Relaxed surfaces of HfBa2Y2Sc2Ru2As2O8 (I4/mmm)

Miller indices refer to the conventional cell with roughly a = 4.1 Å, c = 32.4 Å. A slab's termination, or an adsorbate's site, needn't be the most stable one. Unless it was free, the lattice is the bulk crystal's, which may come from another functional.

A (001) slab (2 As, 2 Ba, 1 Hf, 8 O, 2 Ru, 2 Sc and 2 Y atoms), relaxed in LDA with the first 5 atoms held:
19
Lattice="4.0672 0 0 0 4.0672 0 0 0 30.226" pbc="T T F"
As 2.034 2.034 13.311
Y 0 0 14.509
O 2.034 0 15.917
O 0 2.034 15.917
Sc 2.034 2.034 16.164
Sc 0 0 7.954
O 2.034 0 8.267
O 0 2.034 8.267
Y 2.034 2.034 9.452
As 0 0 10.763
Ru 2.034 0 12.031
Ru 0 2.034 12.031
Ba 0 0 18.193
O 2.034 2.034 18.171
O 2.034 0 20.241
O 0 2.034 20.241
Hf 2.034 2.034 20.295
Ba 0 0 22.236
O 2.034 2.034 22.309
